Relaxed point defects in TaAsMg4Cu6O12 (C2/m)

Each is one defect in a periodic cell, named by the atoms that it adds and removes. Nearby atoms may have rearranged, and its site needn't be the most stable one. Unless it was free, the lattice is the bulk crystal's, which may come from another functional.

As in place of one O atom (As5Cu24Mg16O47Ta4, charge +3), relaxed in r2SCAN:
96
Lattice="-1.5629 0 10.3952 -0.7814 9.1219 5.1976 -11.5295 0 0.0268" pbc="T T T"
Cu -8.691 1.362 1.28
O -1.054 0.122 1.581
O -6.864 1.273 1.624
Cu -2.541 1.048 2.298
Mg -11.543 1.619 2.61
Mg -6.114 2.947 2.594
O -11.145 5.968 3.528
O -5.3 1.35 3.641
O -11.056 3.273 3.581
O -10.967 0.017 3.728
O -5.289 4.521 3.682
Cu -9.24 3.201 3.843
Cu -3.463 4.541 3.754
Cu -9.324 5.962 3.761
O -1.644 4.569 3.969
O -1.709 1.493 4.176
O -7.457 2.99 4.194
O -7.532 5.934 4.151
Cu -3.59 1.526 4.272
Mg -6.8 7.5 5.089
Ta -12.248 0.003 5.234
Mg -6.604 1.429 5.23
Mg -0.809 3.113 5.173
Ta -6.618 4.479 5.174
Mg -0.836 6.066 5.174
O -5.728 5.999 6.145
O -11.438 1.525 6.18
O -5.676 3.042 6.179
O -11.391 7.624 6.167
O -11.544 4.598 6.394
As -4.503 8.527 6.52
Cu -3.919 0.081 6.613
Cu -9.646 1.408 6.603
Cu -3.883 3.115 6.551
Cu -9.713 4.564 6.633
Cu -3.929 6.011 6.56
Cu -9.605 7.691 6.599
O -2.094 0.03 6.673
O -7.874 4.517 6.708
O -2.075 3.217 6.82
O -2.096 5.953 6.838
O -7.764 7.723 6.848
O -7.823 1.321 6.887
Mg -1.225 1.593 7.769
Mg -6.965 2.977 7.79
As -1.217 4.583 7.766
Mg -6.987 6.058 7.792
Mg -12.666 7.577 7.8
As -6.883 9.046 7.845
O -11.892 3.224 8.716
O -11.887 5.934 8.736
O -11.829 0.009 8.815
O -6.103 1.335 8.757
O -6.066 7.64 8.827
Cu -10.001 0.015 8.947
O -6.08 4.529 8.86
Cu -4.244 7.687 8.886
Cu -4.283 1.445 9.048
Cu -10.072 3.162 8.987
Cu -4.252 4.526 8.958
Cu -10.063 5.965 9.011
Cu -9.925 9.048 8.962
O -2.432 4.574 9.171
O -8.103 9.054 9.189
O -2.486 1.482 9.43
O -8.277 3.086 9.382
O -8.266 6.034 9.419
O -2.473 7.698 9.364
Mg -7.414 1.546 10.305
Ta -13.009 0.029 10.396
Mg -1.565 3.102 10.359
Ta -7.38 4.551 10.387
Mg -1.604 6.048 10.36
Mg -7.35 7.594 10.45
O -12.042 1.548 11.295
O -6.422 3.044 11.33
O -6.459 6.004 11.392
O -12.228 7.627 11.393
O -12.305 4.582 11.603
O -6.526 9.087 11.624
Cu -4.621 3.211 11.672
Cu -4.668 5.912 11.737
Cu -10.47 4.536 11.835
Cu -10.43 7.689 11.817
O -8.627 4.488 11.92
O -2.865 5.918 12.01
O -2.802 3.165 12.05
O -8.603 7.733 12.098
As -1.986 4.59 12.973
Mg -7.738 6.063 12.992
Mg -2.06 7.574 12.97
As -7.742 9.094 13.015
O -6.927 7.722 13.975
O -8.956 9.115 14.445
Cu -5.154 7.812 14.503
O -3.311 7.708 14.655

As in place of one O atom (As5Cu24Mg16O47Ta4, charge -1), loosely relaxed in r2SCAN:
96
Lattice="-1.5629 0 10.3952 -0.7814 9.1219 5.1976 -11.5295 0 0.0268" pbc="T T T"
Ta -0.068 0.006 0.024
O -10.587 1.487 0.984
Cu -8.781 1.416 1.405
O -1.25 0.043 1.58
Cu -3.143 0.204 1.675
O -6.961 1.343 1.721
Mg -6.057 2.965 2.617
Mg -11.722 1.546 2.66
Cu -2.843 2.395 3.104
O -11.003 3.26 3.562
O -11.097 5.959 3.569
O -5.284 4.593 3.699
Cu -9.167 3.157 3.788
Cu -3.443 4.687 3.821
As -4.421 1.088 3.934
Cu -9.276 5.988 3.853
O -1.594 4.55 4.018
O -1.45 1.546 4.235
O -7.381 2.982 4.217
O -7.493 5.972 4.256
Ta -0.791 0.028 5.197
Ta -6.542 4.495 5.228
Mg -0.806 6.06 5.213
Mg -6.576 7.557 5.211
Mg -6.628 1.419 5.302
Mg -12.215 3.088 5.276
O -5.674 5.971 6.202
O -11.442 7.642 6.209
O -11.405 1.486 6.297
O -5.697 3.052 6.278
O -5.723 8.98 6.292
O -11.519 4.594 6.44
Cu -3.926 0.047 6.532
Cu -3.881 3.117 6.615
Cu -3.884 5.941 6.607
Cu -9.641 7.699 6.599
O -2.074 0.026 6.722
Cu -9.642 1.362 6.698
O -7.876 4.487 6.726
Cu -9.698 4.564 6.675
O -7.831 1.301 6.925
O -2.047 3.21 6.86
O -2.061 5.933 6.871
O -7.82 7.704 6.87
Mg -1.202 1.564 7.815
Mg -6.991 2.929 7.846
As -1.219 4.569 7.811
Mg -7.025 6.021 7.792
Mg -1.195 7.568 7.816
As -6.851 8.996 7.806
O -6.143 7.471 8.749
O -6.123 1.296 8.779
O -11.887 3.214 8.772
O -11.9 5.925 8.774
O -11.859 0.002 8.919
O -6.109 4.49 8.869
O -11.758 9.056 8.918
Cu -4.3 1.422 9.045
Cu -10.068 3.126 9.039
Cu -4.267 4.534 8.995
Cu -9.932 9.024 9.012
Cu -10.084 5.965 9.053
Cu -4.312 7.673 9.1
O -2.425 4.565 9.222
O -8.119 9.068 9.263
O -2.495 1.51 9.437
O -8.286 3.008 9.438
O -8.304 5.972 9.438
O -2.474 7.67 9.439
Mg -7.353 1.395 10.428
Mg -13.083 3.085 10.432
Ta -7.38 4.511 10.4
Mg -1.596 6.072 10.404
Mg -7.341 7.574 10.412
O -6.44 3.03 11.295
Cu -4.582 3.243 11.353
O -6.464 5.979 11.395
O -12.211 7.638 11.43
O -12.283 4.585 11.612
O -6.568 9.044 11.67
Cu -4.658 5.958 11.758
Cu -10.427 7.653 11.826
Cu -10.444 4.534 11.861
O -8.61 4.49 11.97
O -2.81 3.192 12.087
O -2.834 5.926 12.064
O -8.611 7.685 12.086
As -13.472 4.593 13.028
Mg -7.766 6.072 13.015
Mg -1.986 7.592 12.995
As -7.751 9.042 13.045
O -6.902 7.676 13.964
Cu -5.074 7.661 14.193
Cu -10.806 9.072 14.201
O -8.976 9.041 14.426
O -3.282 7.641 14.622

As in place of one O atom (As5Cu24Mg16O47Ta4, charge -3), loosely relaxed in r2SCAN:
96
Lattice="-1.5629 0 10.3952 -0.7814 9.1219 5.1976 -11.5295 0 0.0268" pbc="T T T"
Ta -11.447 0 0.05
O -10.496 1.525 0.953
Cu -2.629 1.263 1.239
Cu -8.705 1.342 1.299
O -6.892 1.264 1.638
Mg -11.77 1.6 2.634
Mg -6.192 2.911 2.64
O -11.114 6.022 3.618
O -5.309 1.377 3.699
O -11.044 3.122 3.7
O -5.35 4.498 3.68
Cu -3.464 1.442 3.829
Cu -3.527 4.539 3.907
Cu -9.303 6.019 3.889
Cu -9.272 3.041 3.987
O -1.659 1.5 4.197
O -7.495 5.961 4.223
O -7.474 2.957 4.256
O -1.78 4.593 4.311
Ta -0.823 0.014 5.171
Mg -6.559 1.413 5.246
Mg -0.821 3.096 5.217
Ta -6.599 4.469 5.228
Mg -0.841 6.056 5.227
Mg -6.598 7.497 5.161
O -11.422 1.494 6.216
O -5.683 3.005 6.219
O -5.72 5.854 6.233
O -11.34 7.575 6.182
O -11.527 4.573 6.449
Cu -9.548 7.628 6.533
As -4.804 8.696 6.54
Cu -9.635 1.383 6.594
Cu -3.879 3.106 6.608
O -2.064 0.073 6.722
Cu -9.712 4.503 6.683
Cu -3.906 6.2 6.685
O -7.885 4.463 6.767
O -1.806 9.116 6.764
O -7.815 1.288 6.885
O -2.059 3.188 6.898
O -2.054 5.959 6.908
O -7.739 7.66 6.858
Mg -12.669 1.568 7.823
Mg -6.974 2.93 7.819
As -1.223 4.574 7.802
Mg -6.984 6.045 7.842
Mg -12.642 7.566 7.828
As -6.805 9.023 7.894
O -6.067 1.311 8.7
O -11.865 3.213 8.757
O -11.887 5.929 8.771
O -6.105 4.484 8.892
O -6.146 7.561 8.948
O -11.759 9.12 8.937
Cu -4.224 1.371 9.003
Cu -4.261 4.545 8.978
Cu -4.266 7.606 8.978
Cu -9.937 9.106 8.967
Cu -10.046 3.131 9.067
Cu -10.088 5.911 9.087
O -2.431 4.56 9.196
O -8.121 9.062 9.213
O -2.407 1.425 9.371
O -8.24 2.983 9.44
O -8.305 5.981 9.445
O -2.445 7.677 9.37
Mg -7.227 1.44 10.408
Mg -1.572 3.084 10.389
Ta -7.383 4.508 10.426
Mg -1.615 6.072 10.4
Mg -7.411 7.568 10.447
O -6.501 3.103 11.44
O -6.517 5.995 11.41
O -12.201 7.677 11.396
O -12.253 4.6 11.454
O -6.529 9.048 11.605
Cu -4.68 3.534 11.745
Cu -10.472 4.582 11.709
Cu -4.7 6.128 11.688
O -2.968 2.769 11.778
Cu -10.432 7.69 11.821
Cu -4.683 9.104 11.831
O -2.925 6.261 11.893
O -8.664 4.496 11.962
O -8.616 7.707 12.093
As -2.025 4.629 13.029
Mg -7.784 6.038 13.007
Mg -1.982 7.609 12.984
As -7.711 9.052 13.014
O -6.877 7.654 13.883
O -12.532 9.12 14.054
Cu -5.047 7.667 14.233
Cu -10.717 9.081 14.198
O -8.886 9.064 14.453
O -3.25 7.693 14.643

As in place of one O atom (As5Cu24Mg16O47Ta4, charge +2, atomic moments summing to 0.8 μB), loosely relaxed in r2SCAN:
96
Lattice="-1.5629 0 10.3952 -0.7814 9.1219 5.1976 -11.5295 0 0.0268" pbc="T T T"
O -10.581 1.491 1.004
Cu -8.778 1.405 1.414
O -1.272 0.043 1.59
Cu -3.136 0.136 1.616
O -6.942 1.348 1.731
Mg -6.234 3.072 2.528
As -0.398 4.592 2.629
Mg -11.693 1.521 2.679
Cu -2.73 2.39 3.086
O -11.037 3.248 3.572
O -11.111 5.945 3.586
O -5.283 4.523 3.655
Cu -9.199 3.161 3.783
Cu -3.459 4.635 3.796
Cu -9.278 5.981 3.841
As -4.194 0.917 3.906
O -1.626 4.54 4.033
O -1.467 1.522 4.25
O -7.395 2.965 4.182
O -7.479 5.969 4.229
Ta -6.569 4.501 5.207
Mg -0.807 6.053 5.236
Mg -6.551 7.564 5.196
Ta -0.792 9.12 5.229
Ta -12.245 0.022 5.27
Mg -6.716 1.433 5.314
Mg -12.226 3.09 5.298
O -5.672 3.007 6.192
O -5.653 5.963 6.174
O -11.438 7.639 6.235
O -11.41 1.487 6.316
O -5.698 9.027 6.332
Cu -3.933 0.069 6.529
O -11.514 4.589 6.461
Cu -3.876 3.109 6.6
Cu -3.866 5.913 6.561
Cu -9.634 7.691 6.603
O -2.096 0.019 6.708
Cu -9.649 1.375 6.741
Cu -9.687 4.549 6.69
O -7.852 4.479 6.712
O -7.835 1.31 6.949
O -2.053 3.207 6.874
O -2.068 5.929 6.887
O -7.796 7.71 6.869
Mg -1.224 1.565 7.833
Mg -6.951 2.934 7.83
As -1.213 4.564 7.828
Mg -6.98 6.03 7.773
Mg -1.205 7.557 7.831
As -6.92 9.02 7.781
O -6.097 1.303 8.768
O -11.895 3.208 8.787
O -11.909 5.923 8.798
O -6.098 7.538 8.769
O -6.088 4.499 8.868
O -11.749 9.036 8.932
Cu -10.071 3.131 9.04
Cu -4.259 4.489 8.995
Cu -10.081 5.976 9.033
Cu -9.921 9.008 8.997
Cu -4.285 1.416 9.052
Cu -4.313 7.688 9.108
O -2.44 4.556 9.235
O -8.091 9.091 9.236
O -8.276 3.018 9.424
O -8.279 6.02 9.389
O -2.5 1.485 9.46
O -2.512 7.684 9.46
Mg -7.341 1.429 10.405
Mg -1.574 3.07 10.416
Ta -7.423 4.54 10.359
Mg -1.613 6.055 10.417
Mg -7.359 7.58 10.427
O -6.474 3.058 11.346
Cu -4.644 3.308 11.408
O -6.453 5.982 11.37
O -12.214 7.614 11.448
O -12.335 4.563 11.627
O -6.56 9.08 11.621
Cu -10.5 4.572 11.848
Cu -4.667 5.959 11.771
Cu -10.423 7.659 11.839
O -8.664 4.572 11.91
O -2.875 3.178 12.113
O -2.857 5.924 12.084
O -8.598 7.713 12.086
Mg -7.743 6.087 12.998
Mg -2.005 7.58 13.014
As -7.745 9.058 13.044
O -6.872 7.694 13.945
O -12.629 9.117 14.118
Cu -5.058 7.667 14.219
Cu -10.788 9.063 14.213
O -8.949 9.048 14.444
O -3.283 7.644 14.649

As in place of one O atom (As5Cu24Mg16O47Ta4, charge -4, atomic moments summing to 0.8 μB), loosely relaxed in r2SCAN:
96
Lattice="-1.5629 0 10.3952 -0.7814 9.1219 5.1976 -11.5295 0 0.0268" pbc="T T T"
Ta -11.441 0.003 0.052
O -10.513 1.55 0.942
Cu -2.593 1.255 1.213
Cu -8.72 1.429 1.231
O -0.986 0.001 1.587
O -6.943 1.37 1.574
Mg -11.759 1.606 2.636
Mg -6.204 2.909 2.637
O -11.119 6.027 3.616
O -5.283 1.463 3.734
O -11.047 3.132 3.701
O -5.349 4.505 3.672
O -10.979 0.002 3.753
Cu -3.462 1.494 3.857
Cu -3.529 4.534 3.914
Cu -9.307 6.009 3.893
Cu -9.275 3.049 3.992
O -1.651 1.508 4.193
O -7.5 5.94 4.214
O -7.482 2.962 4.263
O -1.781 4.594 4.321
Ta -0.834 0.015 5.17
Mg -6.554 1.411 5.245
Mg -0.818 3.098 5.22
Ta -6.581 4.464 5.231
Mg -0.845 6.06 5.227
Mg -6.633 7.49 5.162
O -11.426 1.495 6.216
O -5.681 2.999 6.232
O -5.713 5.838 6.235
O -11.349 7.567 6.177
O -11.522 4.568 6.45
As -4.707 8.634 6.395
Cu -9.558 7.559 6.493
Cu -9.634 1.374 6.579
Cu -3.876 3.087 6.605
Cu -3.882 6.296 6.616
O -2.067 0.077 6.726
Cu -9.706 4.497 6.675
O -7.882 4.441 6.763
O -7.781 7.557 6.808
O -7.817 1.285 6.886
O -2.056 3.185 6.899
O -2.041 5.953 6.91
Mg -12.668 1.568 7.825
Mg -6.976 2.921 7.819
As -1.219 4.574 7.802
Mg -6.984 6.032 7.836
Mg -12.63 7.564 7.83
As -6.808 9.012 7.905
O -6.077 1.306 8.7
O -11.864 3.214 8.759
O -11.883 5.929 8.777
O -11.753 0.001 8.85
O -6.097 4.467 8.889
Cu -4.231 1.357 9.022
Cu -4.257 4.544 8.977
O -6.115 7.479 8.969
Cu -4.259 7.594 8.961
Cu -10.045 3.124 9.079
Cu -10.083 5.913 9.091
Cu -9.944 9.104 9.053
O -2.428 4.563 9.198
O -8.144 9.053 9.299
O -2.404 1.427 9.367
O -8.235 2.993 9.43
O -8.302 5.965 9.449
O -2.44 7.679 9.361
Mg -7.239 1.43 10.415
Mg -1.581 3.087 10.387
Ta -7.368 4.502 10.425
Mg -1.615 6.076 10.4
Mg -7.394 7.56 10.447
O -6.492 3.098 11.44
O -6.515 5.986 11.424
O -12.209 7.681 11.398
O -12.257 4.604 11.456
O -6.525 9.044 11.615
Cu -10.473 4.578 11.71
Cu -4.698 6.118 11.677
O -2.962 2.776 11.788
Cu -4.679 3.52 11.756
Cu -10.433 7.7 11.799
Cu -4.686 9.115 11.842
O -2.925 6.271 11.889
O -8.663 4.507 11.952
O -8.622 7.701 12.086
As -2.028 4.636 13.028
Mg -7.793 6.036 13.005
Mg -1.993 7.615 12.989
As -7.717 9.045 13.014
O -6.903 7.644 13.873
Cu -10.722 9.091 14.194
Cu -5.098 7.704 14.403
O -8.899 9.063 14.446
O -3.25 7.702 14.65

As in place of one Cu atom (As5Cu23Mg16O48Ta4, charge +2), loosely relaxed in r2SCAN:
96
Lattice="-1.5629 0 10.3952 -0.7814 9.1219 5.1976 -11.5295 0 0.0268" pbc="T T T"
O -10.637 1.467 1.012
O -4.959 0 1.207
Cu -8.875 1.357 1.489
O -7.047 1.341 1.695
Mg -0.467 1.587 2.548
Mg -6.158 2.998 2.625
O -11.058 3.2 3.538
O -5.331 1.333 3.556
O -11.047 5.916 3.552
O -10.964 0.015 3.684
O -5.256 4.551 3.689
Cu -3.493 1.388 3.81
Cu -9.228 3.245 3.837
Cu -3.421 4.56 3.75
Cu -9.228 5.971 3.834
As -9.258 0.73 3.942
O -1.59 4.559 3.981
O -1.685 1.49 4.183
O -7.431 3.073 4.256
O -7.445 6.021 4.251
Mg -12.3 3.083 5.207
Ta -6.488 4.569 5.241
Mg -12.295 6.029 5.214
Mg -6.559 7.63 5.213
Mg -6.467 1.492 5.256
O -11.403 1.441 6.149
O -5.618 3.067 6.219
O -5.635 6.062 6.215
O -11.401 7.651 6.179
Cu -9.592 1.314 6.434
O -11.469 4.551 6.407
Cu -9.611 7.665 6.54
Cu -3.82 3.138 6.603
Cu -3.833 5.978 6.59
Cu -3.905 9.1 6.638
Cu -9.645 4.577 6.657
O -7.814 4.55 6.738
O -2.067 9.103 6.739
O -2.091 0 6.755
O -1.994 3.18 6.846
O -2.006 5.911 6.841
O -7.8 1.347 6.862
O -7.809 7.751 6.886
Mg -12.661 1.575 7.834
Mg -6.945 2.992 7.819
As -12.691 4.555 7.81
Mg -6.953 6.11 7.826
Mg -12.659 7.537 7.801
As -6.932 9.105 7.791
O -6.092 1.344 8.737
O -11.828 5.912 8.749
O -11.825 3.196 8.756
O -6.122 7.773 8.771
O -11.819 0 8.891
O -6.043 4.553 8.886
Cu -4.263 1.404 9.015
Cu -10.01 3.168 9.041
Cu -4.206 4.551 8.952
Cu -4.275 7.714 9.01
Cu -10.016 5.899 9.056
O -2.372 4.554 9.183
O -8.242 9.115 9.239
O -2.463 1.495 9.409
O -8.227 3.069 9.436
O -8.232 6.024 9.447
O -2.452 7.628 9.362
Mg -7.338 1.479 10.4
Mg -13.078 3.085 10.41
Ta -7.296 4.548 10.424
Mg -13.075 6.034 10.399
Mg -7.363 7.611 10.432
Ta -1.711 9.105 10.414
O -6.438 3.043 11.404
O -6.426 6.04 11.403
O -12.196 7.677 11.361
O -12.257 4.568 11.605
O -6.532 9.091 11.601
Cu -4.64 3.159 11.765
Cu -10.429 4.596 11.835
Cu -4.626 5.983 11.781
Cu -10.419 7.667 11.825
O -8.602 4.548 11.946
Cu -4.712 9.097 11.869
O -2.812 3.222 12.025
O -2.794 5.94 12.037
O -8.599 7.743 12.089
As -1.956 4.573 12.969
Mg -7.722 6.108 13.019
Mg -13.452 7.542 13.027
As -7.731 9.101 13.02
O -6.878 7.751 13.956
Cu -5.051 7.692 14.22
Cu -10.774 9.096 14.184
O -8.951 9.115 14.419
O -3.25 7.615 14.597
Ta -2.404 9.106 15.567

As in place of one Cu atom (As5Cu23Mg16O48Ta4, charge +1, atomic moments summing to 0.8 μB), loosely relaxed in r2SCAN:
96
Lattice="-1.5629 0 10.3952 -0.7814 9.1219 5.1976 -11.5295 0 0.0268" pbc="T T T"
O -10.656 1.484 0.988
Cu -8.877 1.347 1.509
O -7.015 1.342 1.678
Mg -0.459 1.578 2.554
Mg -6.158 2.991 2.62
O -11.064 3.2 3.545
O -5.317 1.342 3.558
O -11.051 5.918 3.554
O -11.025 0.007 3.693
O -5.261 4.552 3.686
Cu -3.49 1.394 3.81
Cu -3.426 4.563 3.751
Cu -9.23 5.974 3.831
As -9.243 0.696 3.898
Cu -9.233 3.214 3.851
O -1.594 4.561 3.986
O -1.693 1.498 4.186
O -7.445 6.022 4.248
O -7.429 3.068 4.253
Mg -12.303 3.08 5.213
Ta -6.498 4.564 5.237
Mg -12.301 6.036 5.216
Mg -6.556 7.631 5.214
Mg -6.474 1.483 5.256
O -11.428 1.446 6.161
O -5.623 3.067 6.217
O -5.639 6.056 6.211
O -11.404 7.645 6.187
Cu -9.586 1.313 6.407
O -11.474 4.555 6.407
O -5.726 9.11 6.405
Cu -9.612 7.692 6.548
Cu -3.828 3.143 6.606
Cu -3.838 5.983 6.59
Cu -3.895 9.095 6.634
O -7.814 4.549 6.741
Cu -9.647 4.568 6.658
O -2.063 9.105 6.727
O -2.003 3.191 6.849
O -2.011 5.916 6.845
O -7.78 1.348 6.881
O -7.803 7.752 6.88
Mg -12.668 1.571 7.826
Mg -6.945 2.985 7.822
As -12.691 4.558 7.812
Mg -6.954 6.115 7.823
Mg -12.673 7.547 7.807
As -6.927 9.11 7.792
O -6.086 1.344 8.753
O -11.832 3.198 8.755
O -11.834 5.917 8.751
O -6.11 7.764 8.764
O -6.049 4.555 8.885
Cu -4.259 1.406 9.014
Cu -10.015 3.159 9.045
Cu -4.212 4.555 8.953
Cu -4.274 7.705 9.01
Cu -10.019 5.907 9.053
O -2.377 4.559 9.185
O -8.187 9.115 9.236
O -2.463 1.49 9.398
O -8.227 3.067 9.439
O -8.232 6.033 9.444
O -2.464 7.619 9.375
Mg -7.334 1.472 10.407
Mg -13.087 3.086 10.406
Ta -7.309 4.55 10.419
Mg -13.08 6.039 10.404
Mg -7.353 7.619 10.429
Ta -1.692 9.113 10.41
O -6.434 3.054 11.399
O -6.43 6.04 11.4
O -12.202 7.668 11.367
O -12.262 4.568 11.606
O -6.52 9.091 11.609
Cu -4.639 3.159 11.768
Cu -10.433 4.59 11.843
Cu -4.631 5.984 11.782
Cu -10.416 7.686 11.808
O -8.603 4.549 11.949
Cu -4.701 9.087 11.866
O -2.813 3.22 12.032
O -2.8 5.934 12.041
O -2.87 9.115 11.956
O -8.593 7.745 12.087
As -1.955 4.571 12.975
Mg -7.724 6.113 13.017
Mg -13.461 7.547 13.025
As -7.729 9.107 13.021
O -6.873 7.748 13.957
O -12.598 9.119 14.081
Cu -5.045 7.693 14.222
Cu -10.768 9.098 14.176
O -8.943 9.11 14.423
O -3.246 7.621 14.601
Ta -2.373 9.118 15.572

As in place of one Ta atom (As5Cu24Mg16O48Ta3, charge -2), relaxed in r2SCAN:
96
Lattice="-1.5629 0 10.3952 -0.7814 9.1219 5.1976 -11.5295 0 0.0268" pbc="T T T"
O -10.597 1.584 1.054
O -4.943 0.002 1.196
Cu -8.835 1.453 1.403
Cu -3.108 0.007 1.46
O -1.317 0.003 1.639
O -7.003 1.362 1.671
As -6.149 0.001 2.604
Mg -11.908 1.543 2.583
Mg -6.156 2.994 2.608
O -5.296 1.365 3.548
O -11.068 3.199 3.567
O -11.055 5.906 3.55
O -11.017 0.001 3.718
O -5.275 4.561 3.674
Cu -9.19 0.001 3.765
Cu -3.461 1.417 3.8
Cu -9.241 3.128 3.813
Cu -3.432 4.583 3.757
Cu -9.237 5.984 3.825
O -7.357 0 4.015
O -1.601 4.556 4.004
O -1.675 1.496 4.218
O -7.442 3.07 4.227
O -7.439 6.05 4.226
Ta -0.781 0 5.193
Mg -6.545 1.479 5.207
Mg -0.782 3.083 5.195
Ta -6.55 4.561 5.206
Mg -0.782 6.083 5.193
Mg -6.545 7.646 5.207
O -11.418 1.496 6.194
O -5.651 3.073 6.186
O -5.654 6.048 6.186
O -11.377 7.534 6.252
O -5.735 0.002 6.401
O -11.491 4.556 6.412
Cu -3.902 0.001 6.649
Cu -9.632 1.41 6.609
Cu -3.853 3.131 6.602
Cu -3.855 5.975 6.584
Cu -9.615 7.674 6.596
O -2.075 0.002 6.694
Cu -9.663 4.583 6.662
O -7.82 4.562 6.742
O -2.025 3.199 6.848
O -7.797 1.364 6.866
O -2.038 5.905 6.863
O -7.783 7.761 6.868
As -6.944 0 7.811
Mg -1.184 1.543 7.833
Mg -6.939 2.993 7.806
As -1.172 4.561 7.794
Mg -6.937 6.131 7.805
Mg -12.689 7.582 7.78
O -6.091 1.363 8.743
O -11.835 3.218 8.75
O -6.078 7.76 8.747
O -11.772 0 8.77
O -11.849 5.925 8.764
Cu -4.213 4.541 8.95
O -6.055 4.563 8.87
Cu -4.26 1.452 9.014
Cu -10.017 3.148 9.026
Cu -10.021 5.992 9.012
Cu -4.243 7.714 9.003
O -8.15 0 9.219
O -2.384 4.568 9.201
O -2.499 1.591 9.36
O -8.219 3.077 9.426
O -8.223 6.051 9.427
O -2.457 7.628 9.415
As -1.564 0.002 10.393
Mg -7.33 1.478 10.404
Mg -1.564 3.042 10.392
Ta -7.323 4.563 10.406
Mg -1.563 6.041 10.39
Mg -7.329 7.646 10.406
O -6.436 3.074 11.386
O -6.432 6.054 11.385
O -12.2 7.627 11.392
O -12.273 4.567 11.608
Cu -4.637 3.138 11.787
Cu -4.634 5.997 11.802
Cu -10.414 7.708 11.81
Cu -10.443 4.541 11.855
O -8.6 4.563 11.937
O -2.805 5.923 12.045
O -2.82 3.216 12.061
O -8.578 7.76 12.064
As -1.954 4.561 12.99
Mg -7.72 6.13 13.003
Mg -1.965 7.582 13.03
O -6.872 7.761 13.94
Cu -10.765 9.119 14.149
Cu -5.041 7.664 14.202
O -3.281 7.533 14.555

As in place of one Ta atom (As5Cu24Mg16O48Ta3, charge -1, atomic moments summing to 0.8 μB), relaxed in r2SCAN:
96
Lattice="-1.5629 0 10.3952 -0.7814 9.1219 5.1976 -11.5295 0 0.0268" pbc="T T T"
O -10.63 1.454 0.977
O -4.938 0.001 1.192
Cu -8.839 1.386 1.349
Cu -3.091 0.005 1.382
O -1.262 0.001 1.497
O -7.012 1.362 1.665
As -6.151 0.002 2.598
Mg -11.911 1.539 2.58
Mg -6.161 2.996 2.605
O -5.298 1.363 3.541
O -11.068 3.188 3.555
O -11.061 5.917 3.558
O -11.027 0 3.703
O -5.272 4.56 3.675
Cu -9.194 0 3.765
Cu -3.464 1.414 3.789
Cu -9.24 3.129 3.818
Cu -3.433 4.577 3.76
Cu -9.238 5.991 3.833
O -7.36 -0.001 4.012
O -1.601 4.572 4.008
O -1.672 1.487 4.2
O -7.445 3.072 4.227
O -7.439 6.048 4.225
Ta -0.782 0.001 5.193
Mg -6.546 1.479 5.206
Mg -0.782 3.082 5.194
Ta -6.549 4.56 5.205
Mg -0.781 6.087 5.194
Mg -6.545 7.643 5.206
O -11.422 1.486 6.214
O -5.647 3.073 6.185
O -5.652 6.046 6.186
O -11.412 7.668 6.175
O -5.732 0.002 6.402
O -11.493 4.572 6.41
Cu -9.62 7.738 6.545
Cu -3.899 0.002 6.648
Cu -9.629 1.409 6.618
Cu -3.852 3.132 6.597
Cu -3.854 5.982 6.579
O -2.066 0.002 6.712
Cu -9.661 4.578 6.66
O -7.822 4.56 6.739
O -7.795 1.363 6.871
O -2.024 3.189 6.862
O -2.031 5.914 6.857
O -7.792 7.761 6.864
As -6.944 0 7.814
Mg -1.181 1.54 7.836
Mg -6.933 2.995 7.807
As -1.172 4.561 7.796
Mg -6.941 6.129 7.802
Mg -1.164 7.584 7.751
O -6.082 1.362 8.747
O -6.08 7.761 8.739
O -11.842 3.208 8.757
O -11.85 5.935 8.751
O -11.832 0 8.917
O -6.054 4.564 8.872
Cu -10.019 3.14 9.032
Cu -4.215 4.546 8.953
Cu -10.022 5.991 9.016
Cu -4.246 7.715 8.991
Cu -4.254 1.386 9.066
O -8.155 0 9.221
O -2.385 4.552 9.204
O -2.462 1.455 9.438
O -8.22 3.078 9.425
O -8.227 6.051 9.426
O -2.454 7.637 9.398
As -13.091 0.001 10.42
Mg -7.329 1.48 10.404
Mg -1.563 3.037 10.392
Ta -7.326 4.564 10.406
Mg -1.564 6.041 10.391
Mg -7.329 7.645 10.405
O -6.435 3.076 11.385
O -6.429 6.053 11.384
O -12.203 7.637 11.411
O -12.273 4.552 11.605
Cu -4.637 3.134 11.779
Cu -4.634 5.996 11.795
Cu -10.411 7.71 11.819
Cu -10.441 4.546 11.853
O -8.602 4.565 11.935
O -2.814 3.207 12.055
O -2.806 5.935 12.059
O -8.576 7.76 12.069
As -1.953 4.561 12.991
Mg -7.714 6.129 13.004
Mg -1.963 7.584 13.033
O -6.862 7.763 13.945
Cu -10.784 9.119 14.228
Cu -5.034 7.739 14.261
O -3.243 7.672 14.636
